Relaxed structures: P4/nmm SrTiN2(001) on Ima2 Ba2In2O5(100)

5 cells of SrTiN2(001) on 2 of Ba2In2O5(100), with [2-10] along [01-1]; the film is strained by −0.3% and −2.8% in the plane and +1.5% along its normal. The learned potential PET-MAD placed the film on the substrate, for up to three pairs of terminations. DFT then relaxed up to 6 Å on each side of the interface, with the rest of the substrate held and the rest of the film rigid, and the same atoms of each slab alone.

The interface (24 Ba, 24 In, 60 N, 60 O, 30 Sr and 30 Ti atoms), relaxed in r2SCAN+rVV10:
228
Lattice="5.9602 6.109 0 -5.9602 6.109 0 0 0 64" pbc="T T F"
O -2.959 3.656 7.736
O 3.001 3.656 7.736
In -2.993 5.389 8.437
In 2.968 5.389 8.437
O -3.027 6.492 10.025
O 2.933 6.492 10.025
O -0.178 2.768 10.506
O -0.178 8.877 10.506
Ba -2.915 9.036 10.715
Ba 3.045 9.036 10.715
Ba -0.02 0.22 10.835
Ba -0.02 6.329 10.835
O -4.45 4.613 12.475
O 1.51 4.613 12.475
O -1.507 4.67 12.519
O 4.454 4.67 12.519
In -0.019 3.1 12.554
In -0.019 9.209 12.554
O 1.485 1.521 12.748
O 1.485 7.63 12.748
In -3.006 6.112 12.783
In 2.954 6.112 12.783
O -1.536 7.619 12.802
O 4.424 7.619 12.802
Ba -2.981 3.143 14.473
Ba 2.98 3.143 14.473
Ba 0 6.021 14.473
Ba 0 12.13 14.473
O -0.159 3.382 14.937
O -3.139 5.782 14.937
O 2.821 5.782 14.937
O -0.159 9.491 14.937
O -0.776 0.802 16.827
In 0.152 2.676 16.827
In -2.828 6.488 16.827
In 3.132 6.488 16.827
O -0.776 6.911 16.827
O -3.756 8.362 16.827
O 2.204 8.362 16.827
In 0.152 8.785 16.827
O -0.159 3.382 18.718
O -3.139 5.782 18.718
O 2.821 5.782 18.718
O -0.159 9.491 18.718
Ba -2.981 3.143 19.182
Ba 2.98 3.143 19.182
Ba 0 6.021 19.182
Ba 0 12.13 19.182
O 1.484 1.553 20.866
O -1.497 7.61 20.866
O 4.464 7.61 20.866
O 1.483 7.662 20.866
In -0.029 3.054 21
In -3.009 6.109 21
In 2.951 6.109 21
In -0.029 9.164 21
O -1.497 4.608 21.134
O 1.484 4.556 21.134
O 4.464 4.608 21.134
O 1.484 10.665 21.134
Ba -0.001 0.088 22.818
Ba 0 6.197 22.818
Ba -2.981 9.075 22.818
Ba 2.98 9.075 22.818
O -0.159 2.727 23.282
O -3.139 6.436 23.282
O 2.821 6.436 23.282
O -0.159 8.836 23.282
In 0.152 3.433 25.173
O -3.756 3.856 25.173
O 2.204 3.856 25.173
O -0.776 5.307 25.173
In -2.828 5.73 25.173
In 3.132 5.73 25.173
In 0.152 9.543 25.173
O -0.776 11.416 25.173
O -0.159 2.727 27.063
O -3.139 6.436 27.063
O 2.821 6.436 27.063
O -0.159 8.836 27.063
Ba -0.001 0.088 27.528
Ba 0 6.197 27.528
Ba -2.981 9.075 27.528
Ba 2.98 9.075 27.528
O 4.461 4.575 29.136
In -2.991 6.108 29.191
O -1.534 4.586 29.335
O 1.445 4.578 29.267
In 2.951 6.106 29.272
O 4.462 7.618 29.345
In -0.025 3.042 29.367
O -4.505 4.65 29.439
O -4.438 7.621 29.449
O 1.47 7.694 29.458
O -1.533 7.573 29.561
In -0.08 9.179 29.584
Ba 5.839 6.149 31.151
Ba 2.912 9.209 31.22
Ba 2.843 3.192 31.286
Ba 0.058 6.184 31.308
O 3.244 5.861 31.388
O 0.127 2.728 31.543
O -0.224 9.313 31.816
O -1.802 5.085 32.758
O 1.455 4.719 33.233
In -0.532 3.525 33.305
O 3.816 8.015 33.338
In 3.102 6.059 33.398
Sr -0.576 9.355 34.558
Sr -2.008 5.881 35.017
Sr 0.439 0.89 35.327
N 4.029 5.666 35.308
N -0.664 3.397 35.437
N 0.459 7.131 35.445
N -3.134 8.201 35.437
Sr 2.81 8.436 35.446
N -4.414 4.623 35.467
Sr 1.631 4.511 35.561
Ti 4.032 5.755 37.205
Ti 0.418 7.071 37.246
Ti -3.091 8.231 37.245
Ti -0.743 3.385 37.275
Ti -4.372 4.601 37.273
N -1.339 1.519 37.781
N 3.414 3.984 37.899
N -0.148 5.203 37.915
N -3.75 6.42 37.914
N 2.259 6.408 37.919
N 1.037 2.768 37.984
N -2.538 3.957 37.966
N 1.047 8.862 37.972
N -0.184 11.327 38.02
N -1.353 7.635 38.051
Ti 0.438 0.934 38.619
Ti 1.637 4.594 38.633
Ti -1.947 5.803 38.616
Ti 2.83 8.24 38.618
Ti -0.756 9.471 38.619
N 0.441 0.921 40.45
N 1.633 4.586 40.45
N -1.943 5.808 40.45
N 2.825 8.252 40.45
N -0.751 9.473 40.45
Sr -0.752 3.365 40.583
Sr -4.329 4.587 40.583
Sr 4.016 5.809 40.583
Sr 0.44 7.031 40.583
Sr -3.137 8.253 40.583
Sr 0.44 0.922 43.078
Sr 1.631 4.588 43.078
Sr -1.945 5.809 43.078
Sr 2.824 8.253 43.078
Sr -0.753 9.475 43.078
N -0.752 3.364 43.211
N -4.328 4.586 43.211
N 4.016 5.808 43.211
N 0.44 7.029 43.211
N -3.136 8.251 43.211
Ti -0.751 3.364 45.048
Ti -4.327 4.586 45.048
Ti 4.017 5.807 45.048
Ti 0.441 7.029 45.048
Ti -3.135 8.251 45.048
N -1.347 1.531 45.687
N 3.422 3.975 45.687
N -0.154 5.197 45.687
N -3.731 6.419 45.687
N 1.038 8.862 45.687
N 1.038 2.752 45.779
N -2.538 3.974 45.779
N 2.23 6.418 45.779
N -1.346 7.64 45.779
N -0.154 11.305 45.779
Ti 0.44 0.92 46.419
Ti 1.633 4.585 46.419
Ti -1.944 5.807 46.419
Ti 2.824 8.251 46.419
Ti -0.752 9.473 46.419
N 0.441 0.921 48.256
N 1.633 4.586 48.256
N -1.943 5.808 48.256
N 2.825 8.252 48.256
N -0.751 9.473 48.256
Sr -0.752 3.365 48.388
Sr -4.329 4.587 48.388
Sr 4.016 5.809 48.388
Sr 0.44 7.031 48.388
Sr -3.137 8.253 48.388
Sr 0.44 0.922 50.883
Sr 1.631 4.588 50.883
Sr -1.945 5.809 50.883
Sr 2.824 8.253 50.883
Sr -0.753 9.475 50.883
N -0.752 3.364 51.016
N -4.328 4.586 51.016
N 4.016 5.808 51.016
N 0.44 7.029 51.016
N -3.136 8.251 51.016
Ti -0.75 3.366 52.852
Ti -4.326 4.587 52.852
Ti 4.019 5.809 52.852
Ti 0.442 7.031 52.852
Ti -3.134 8.253 52.852
N -1.347 1.533 53.465
N 3.422 3.976 53.465
N -0.154 5.198 53.465
N -3.731 6.42 53.465
N 1.038 8.864 53.465
N 1.037 2.755 53.583
N -2.539 3.976 53.583
N 2.229 6.42 53.583
N -1.347 7.642 53.583
N -0.155 11.307 53.583
Ti 0.444 0.922 54.203
Ti 1.636 4.587 54.203
Ti -1.94 5.809 54.203
Ti 2.828 8.252 54.203
Ti -0.748 9.474 54.203
N 0.449 0.918 56.026
N 1.641 4.583 56.026
N -1.935 5.805 56.026
N 2.833 8.249 56.026
N -0.743 9.47 56.026
Sr -0.744 3.368 56.222
Sr -4.321 4.59 56.222
Sr 4.024 5.812 56.222
Sr 0.448 7.034 56.222
Sr -3.128 8.255 56.222

The strained slab of P4/nmm SrTiN2(001) alone (60 N, 30 Sr and 30 Ti atoms), relaxed in r2SCAN+rVV10:
120
Lattice="5.9602 6.109 0 -5.9602 6.109 0 0 0 34.56" pbc="T T F"
Sr 0.439 0.929 6.837
Sr 1.632 4.594 6.838
Sr -1.944 5.817 6.836
Sr 2.824 8.26 6.837
Sr -0.752 9.482 6.841
N -0.752 3.371 6.987
N -4.328 4.594 6.988
N 4.016 5.815 6.987
N 0.44 7.036 6.988
N -3.136 8.258 6.987
Ti -0.753 3.372 8.809
Ti -4.328 4.594 8.809
Ti 4.016 5.815 8.809
Ti 0.44 7.037 8.81
Ti -3.137 8.258 8.809
N -1.349 1.539 9.44
N 3.42 3.982 9.439
N -0.156 5.204 9.44
N -3.733 6.426 9.441
N 1.036 8.87 9.439
N 1.035 2.76 9.543
N -2.541 3.982 9.544
N 2.228 6.426 9.544
N -1.348 7.648 9.543
N -0.157 11.313 9.543
Ti 0.439 0.928 10.174
Ti 1.631 4.593 10.174
Ti -1.945 5.815 10.175
Ti 2.823 8.259 10.174
Ti -0.753 9.481 10.174
N 0.439 0.928 12.003
N 1.631 4.593 12.003
N -1.945 5.815 12.003
N 2.823 8.259 12.003
N -0.753 9.48 12.003
Sr -0.754 3.373 12.136
Sr -4.33 4.594 12.136
Sr 4.014 5.816 12.136
Sr 0.438 7.038 12.136
Sr -3.138 8.26 12.136
Sr 0.438 0.93 14.631
Sr 1.63 4.595 14.631
Sr -1.946 5.817 14.631
Sr 2.822 8.26 14.631
Sr -0.754 9.482 14.631
N -0.753 3.371 14.764
N -4.329 4.593 14.764
N 4.015 5.815 14.764
N 0.439 7.037 14.764
N -3.137 8.258 14.764
Ti -0.752 3.371 16.601
Ti -4.329 4.593 16.601
Ti 4.016 5.815 16.601
Ti 0.44 7.036 16.601
Ti -3.136 8.258 16.601
N -1.348 1.539 17.24
N 3.42 3.982 17.24
N -0.156 5.204 17.24
N -3.732 6.426 17.24
N 1.036 8.869 17.24
N 1.037 2.76 17.332
N -2.54 3.981 17.332
N 2.229 6.425 17.332
N -1.348 7.647 17.332
N -0.156 11.312 17.332
Ti 0.439 0.927 17.971
Ti 1.631 4.593 17.971
Ti -1.945 5.815 17.971
Ti 2.823 8.258 17.971
Ti -0.753 9.48 17.971
N 0.439 0.928 19.809
N 1.631 4.593 19.809
N -1.945 5.815 19.809
N 2.823 8.259 19.809
N -0.753 9.48 19.809
Sr -0.754 3.373 19.941
Sr -4.33 4.594 19.941
Sr 4.014 5.816 19.941
Sr 0.438 7.038 19.941
Sr -3.138 8.26 19.941
Sr 0.438 0.93 22.436
Sr 1.63 4.595 22.436
Sr -1.946 5.817 22.436
Sr 2.822 8.26 22.436
Sr -0.754 9.482 22.436
N -0.753 3.371 22.569
N -4.329 4.593 22.569
N 4.015 5.815 22.569
N 0.439 7.037 22.569
N -3.137 8.258 22.569
Ti -0.751 3.373 24.405
Ti -4.327 4.595 24.405
Ti 4.017 5.816 24.405
Ti 0.441 7.038 24.405
Ti -3.135 8.26 24.405
N -1.348 1.54 25.018
N 3.42 3.984 25.018
N -0.156 5.205 25.018
N -3.732 6.427 25.018
N 1.036 8.871 25.018
N 1.035 2.762 25.136
N -2.541 3.983 25.136
N 2.228 6.427 25.136
N -1.349 7.649 25.136
N -0.157 11.314 25.136
Ti 0.443 0.929 25.756
Ti 1.635 4.594 25.756
Ti -1.941 5.816 25.756
Ti 2.827 8.26 25.756
Ti -0.75 9.481 25.756
N 0.447 0.925 27.579
N 1.639 4.59 27.579
N -1.937 5.812 27.579
N 2.832 8.256 27.579
N -0.745 9.478 27.579
Sr -0.746 3.375 27.775
Sr -4.322 4.597 27.775
Sr 4.022 5.819 27.775
Sr 0.446 7.041 27.775
Sr -3.13 8.263 27.775
